Relaxed surfaces of AcMg6Zn4 (P-6m2)

Miller indices refer to the conventional cell with roughly a = 7.8 Å, c = 4.5 Å. A slab's termination, or an adsorbate's site, needn't be the most stable one. Unless it was free, the lattice is the bulk crystal's, which may come from another functional.

A (10-10) slab with O added as an adsorbate (4 Ac, 24 Mg, 1 O and 16 Zn atoms), relaxed in RPBE with the first 30 atoms held:
45
Lattice="4.5861 7.8651 0 -4.5861 7.8651 0 0 0 28.0348" pbc="T T F"
Mg -2.293 6.165 6.684
Mg 2.293 6.165 6.684
Mg -2.293 9.565 6.684
Mg 2.293 9.565 6.684
Zn 0 0 7.172
Zn 0 7.865 7.172
Zn -2.293 3.933 8.351
Zn 2.293 3.933 8.351
Mg 0 2.273 8.856
Mg 0 5.592 8.856
Mg 0 10.139 8.856
Mg 0 13.457 8.856
Mg -2.293 7.865 9.242
Mg 2.293 7.865 9.242
Zn -2.293 5.386 10.642
Zn 2.293 5.386 10.642
Zn -2.293 10.344 10.642
Zn 2.293 10.344 10.642
Mg 0 3.933 11.63
Mg 0 11.798 11.63
Ac 0 0 12.073
Ac 0 7.865 12.073
Mg -2.293 5.461 13.461
Mg 2.293 5.461 13.461
Mg -2.293 10.269 13.461
Mg 2.293 10.269 13.461
Zn 0 3.933 14.344
Zn 0 11.798 14.344
Zn -2.293 7.865 14.936
Zn 2.293 7.865 14.936
Mg -0.038 1.589 15.751
Mg -0.038 6.276 15.751
Mg 0.038 9.454 15.751
Mg 0.038 14.141 15.751
Mg 2.293 3.933 16.065
Mg -2.293 3.933 16.209
Zn 2.293 6.52 17.438
Zn -2.293 9.21 17.438
Zn -2.293 6.388 17.714
Zn 2.293 9.342 17.714
Mg 0 0 18.486
Mg 0 7.865 18.486
Ac 0.347 3.933 18.929
Ac -0.347 11.798 18.929
O 2.293 3.933 20.002

A (10-10) slab (4 Ac, 24 Mg and 16 Zn atoms), relaxed in RPBE with the first 30 atoms held:
44
Lattice="4.5861 7.8651 0 -4.5861 7.8651 0 0 0 28.0348" pbc="T T F"
Mg -2.293 6.165 6.684
Mg 2.293 6.165 6.684
Mg -2.293 9.565 6.684
Mg 2.293 9.565 6.684
Zn 0 0 7.172
Zn 0 7.865 7.172
Zn -2.293 3.933 8.351
Zn 2.293 3.933 8.351
Mg 0 2.273 8.856
Mg 0 5.592 8.856
Mg 0 10.139 8.856
Mg 0 13.457 8.856
Mg -2.293 7.865 9.242
Mg 2.293 7.865 9.242
Zn -2.293 5.386 10.642
Zn 2.293 5.386 10.642
Zn -2.293 10.344 10.642
Zn 2.293 10.344 10.642
Mg 0 3.933 11.63
Mg 0 11.798 11.63
Ac 0 0 12.073
Ac 0 7.865 12.073
Mg -2.293 5.461 13.461
Mg 2.293 5.461 13.461
Mg -2.293 10.269 13.461
Mg 2.293 10.269 13.461
Zn 0 3.933 14.344
Zn 0 11.798 14.344
Zn -2.293 7.865 14.936
Zn 2.293 7.865 14.936
Mg 0.001 1.572 15.701
Mg 0.001 6.293 15.701
Mg -0.001 9.437 15.701
Mg -0.001 14.158 15.701
Mg -2.293 3.933 16.076
Mg 2.293 3.933 16.077
Zn -2.293 6.373 17.642
Zn 2.293 6.368 17.633
Zn -2.293 9.362 17.633
Zn 2.293 9.357 17.642
Mg 0 0 18.446
Mg 0 7.865 18.446
Ac -0.002 3.933 18.599
Ac 0.002 11.798 18.599

A (20-21) slab with O added as an adsorbate (3 Ac, 18 Mg, 1 O and 12 Zn atoms), relaxed in RPBE with the first 17 atoms held:
34
Lattice="7.8651 0 0 3.9325 11.4247 0 0 0 23.1108" pbc="T T F"
Zn 7.87 0.206 7.032
Zn 2.583 6.278 7.409
Zn 5.285 6.274 7.402
Mg 5.481 9.231 7.407
Mg 10.252 9.227 7.408
Ac 7.882 3.711 7.706
Mg 3.93 3.806 7.746
Mg 2.479 0.988 7.782
Mg 5.392 0.99 7.776
Mg 7.865 7.237 8.171
Zn 7.865 10.061 8.447
Zn 3.933 7.877 9.384
Zn 2.479 2.694 10.097
Zn 5.386 2.694 10.097
Mg 2.351 5.58 10.137
Mg 5.515 5.58 10.137
Ac 0 0 10.315
Mg 6.352 8.748 10.541
Mg 9.368 8.748 10.499
Mg 3.914 0.281 10.668
Zn 7.84 6.416 11.206
Mg 7.913 3.516 11.272
Zn 3.94 4.147 12.092
Zn 9.369 10.512 12.772
Mg 5.58 1.922 12.908
Zn 6.539 10.375 12.93
Mg 2.388 1.905 12.956
Ac 3.828 7.773 13.066
Mg 6.278 5.075 13.373
Mg 9.499 5.111 13.526
Mg 8.13 7.982 13.58
Mg 0.074 0.093 13.907
O 9.813 6.993 14.066
Zn 7.915 2.85 14.185

A (11-20) slab with O added as an adsorbate (4 Ac, 24 Mg, 1 O and 16 Zn atoms), relaxed in RPBE with the first 22 atoms held:
45
Lattice="9.1722 0 0 0 13.6227 0 0 0 22.8966" pbc="T T F"
Mg 0 3.385 6.682
Mg 4.586 3.385 6.682
Mg 2.293 7.899 6.765
Mg 6.879 7.899 6.765
Zn 2.293 5 7.028
Zn 6.879 5 7.028
Zn 0 9.168 8.001
Zn 4.586 9.168 8.001
Zn 2.293 2.535 8.083
Zn 6.879 2.535 8.083
Mg 2.293 10.812 8.143
Mg 6.879 10.812 8.143
Mg 0 6.334 8.167
Mg 4.586 6.334 8.167
Ac 0 13.603 8.483
Ac 4.586 13.603 8.483
Zn 2.293 5.38 9.686
Zn 6.879 5.38 9.686
Mg 0 3.628 9.814
Mg 4.586 3.628 9.814
Mg 2.293 8.199 9.761
Mg 6.879 8.199 9.761
Zn 6.879 12.293 10.51
Mg 4.664 10.405 10.556
Mg 9.094 10.405 10.556
Zn 2.293 12.188 10.577
Mg 2.293 1.482 10.685
Mg 6.879 1.519 10.687
Zn 2.293 9.623 12.142
Ac 0.276 6.739 12.155
Ac 4.31 6.739 12.155
Mg 4.589 13.174 12.164
Mg 9.169 13.174 12.164
Mg 6.879 4.108 12.337
Zn 4.614 2.39 12.439
Zn 9.144 2.39 12.439
Mg 2.293 3.982 12.445
Zn 6.879 9.237 12.394
O 2.293 5.885 13.021
Zn 6.879 11.796 13.163
Zn 2.293 11.926 13.367
Mg 6.879 1.081 13.645
Mg 2.293 1.095 13.697
Mg 0.011 10.302 13.695
Mg 4.575 10.302 13.695

A (11-20) slab (4 Ac, 24 Mg and 16 Zn atoms), relaxed in RPBE with the first 22 atoms held:
44
Lattice="9.1722 0 0 0 13.6227 0 0 0 22.8966" pbc="T T F"
Mg 0 3.385 6.682
Mg 4.586 3.385 6.682
Mg 2.293 7.899 6.765
Mg 6.879 7.899 6.765
Zn 2.293 5 7.028
Zn 6.879 5 7.028
Zn 0 9.168 8.001
Zn 4.586 9.168 8.001
Zn 2.293 2.535 8.083
Zn 6.879 2.535 8.083
Mg 2.293 10.812 8.143
Mg 6.879 10.812 8.143
Mg 0 6.334 8.167
Mg 4.586 6.334 8.167
Ac 0 13.603 8.483
Ac 4.586 13.603 8.483
Zn 2.293 5.38 9.686
Zn 6.879 5.38 9.686
Mg 0 3.628 9.814
Mg 4.586 3.628 9.814
Mg 2.293 8.199 9.761
Mg 6.879 8.199 9.761
Zn 2.293 12.232 10.54
Zn 6.879 12.241 10.536
Mg 4.59 10.383 10.582
Mg 9.169 10.383 10.582
Mg 2.293 1.48 10.684
Mg 6.879 1.488 10.684
Ac 0.001 6.786 11.933
Ac 4.585 6.786 11.933
Mg 0 13.161 12.174
Mg 4.586 13.161 12.174
Mg 2.293 4.052 12.33
Mg 6.879 4.055 12.341
Zn 2.293 9.297 12.337
Zn 6.879 9.288 12.343
Zn 4.587 2.388 12.438
Zn 9.171 2.388 12.438
Zn 2.293 11.808 13.226
Zn 6.879 11.801 13.212
Mg 2.293 1.082 13.657
Mg 6.879 1.075 13.653
Mg 0.001 10.221 13.692
Mg 4.585 10.221 13.692
